Relaxed crystal structures

V3Cr3C (Fd-3m), relaxed in r2SCAN:
{"group": "Fd-3m", "origin": 2, "cell": {"a": 10.861}, "sites": [["V", "48f", 0.4363, 0.125, 0.125], ["Cr", "16c", 0, 0, 0], ["Cr", "32e", 0.2083, 0.2083, 0.2083], ["C", "16d", 0.5, 0.5, 0.5]]}

ScVCrSn (F-43m), relaxed in r2SCAN:
{"group": "F-43m", "cell": {"a": 6.62}, "sites": [["Sn", "4a", 0, 0, 0], ["Sc", "4b", 0.5, 0.5, 0.5], ["Cr", "4c", 0.25, 0.25, 0.25], ["V", "4d", 0.75, 0.75, 0.75]]}

ScVCrGa (F-43m), relaxed in r2SCAN:
{"group": "F-43m", "cell": {"a": 6.418}, "sites": [["Ga", "4a", 0, 0, 0], ["Sc", "4b", 0.5, 0.5, 0.5], ["Cr", "4c", 0.25, 0.25, 0.25], ["V", "4d", 0.75, 0.75, 0.75]]}

V2CrGa (F-43m), relaxed in r2SCAN:
{"group": "F-43m", "cell": {"a": 6.068}, "sites": [["Ga", "4a", 0, 0, 0], ["V", "4b", 0.5, 0.5, 0.5], ["Cr", "4c", 0.25, 0.25, 0.25], ["V", "4d", 0.75, 0.75, 0.75]]}

V3Cr3Ge2 (Ia-3d), relaxed in r2SCAN:
{"group": "Ia-3d", "cell": {"a": 9.315}, "sites": [["Ge", "16a", 0, 0, 0], ["V", "24c", 0.125, 0, 0.25], ["Cr", "24d", 0.375, 0, 0.25]]}

V3Cr3Al2 (Ia-3d), relaxed in r2SCAN:
{"group": "Ia-3d", "cell": {"a": 9.563}, "sites": [["Al", "16a", 0, 0, 0], ["V", "24c", 0.125, 0, 0.25], ["Cr", "24d", 0.375, 0, 0.25]]}

VCrAlGe (F-43m), relaxed in r2SCAN:
{"group": "F-43m", "cell": {"a": 6.177}, "sites": [["Al", "4a", 0, 0, 0], ["Ge", "4b", 0.5, 0.5, 0.5], ["Cr", "4c", 0.25, 0.25, 0.25], ["V", "4d", 0.75, 0.75, 0.75]]}

VCrAl2 (Fm-3m), relaxed in r2SCAN:
{"group": "Fm-3m", "cell": {"a": 6.164}, "sites": [["V", "4a", 0, 0, 0], ["Cr", "4b", 0.5, 0.5, 0.5], ["Al", "8c", 0.25, 0.25, 0.25]]}

VCrGa2 (Fm-3m), relaxed in r2SCAN:
{"group": "Fm-3m", "cell": {"a": 6.157}, "sites": [["V", "4a", 0, 0, 0], ["Cr", "4b", 0.5, 0.5, 0.5], ["Ga", "8c", 0.25, 0.25, 0.25]]}

V3Cr3GaGe (Ia-3), relaxed in r2SCAN:
{"group": "Ia-3", "cell": {"a": 9.497}, "sites": [["Ga", "8a", 0, 0, 0], ["Ge", "8b", 0.25, 0.25, 0.25], ["V", "24d", 0.1257, 0, 0.25], ["Cr", "24d", 0.3752, 0, 0.25]]}

VCr2Ge (Fm-3m), relaxed in r2SCAN:
{"group": "Fm-3m", "cell": {"a": 5.923}, "sites": [["Ge", "4a", 0, 0, 0], ["V", "4b", 0.5, 0.5, 0.5], ["Cr", "8c", 0.25, 0.25, 0.25]]}

V3Cr3GeSi (Ia-3), relaxed in PBEsol:
{"group": "Ia-3", "cell": {"a": 9.156}, "sites": [["Si", "8a", 0, 0, 0], ["Ge", "8b", 0.25, 0.25, 0.25], ["V", "24d", 0.1235, 0, 0.25], ["Cr", "24d", 0.3769, 0, 0.25]]}

VCrPdAu (I-4m2), relaxed in r2SCAN:
{"group": "I-4m2", "cell": {"a": 3.907, "c": 7.957}, "sites": [["V", "2a", 0, 0, 0], ["Cr", "2b", 0, 0, 0.5], ["Pd", "2c", 0, 0.5, 0.25], ["Au", "2d", 0, 0.5, 0.75]]}

V6Cr6Ge3Si (Pa-3), relaxed in r2SCAN:
{"group": "Pa-3", "cell": {"a": 9.268}, "sites": [["Si", "4a", 0, 0, 0], ["Ge", "4b", 0.5, 0.5, 0.5], ["Ge", "8c", 0.2498, 0.2498, 0.2498], ["V", "24d", 0.1238, -0.0002, 0.2482], ["Cr", "24d", 0.3764, 0.0001, 0.2522]]}
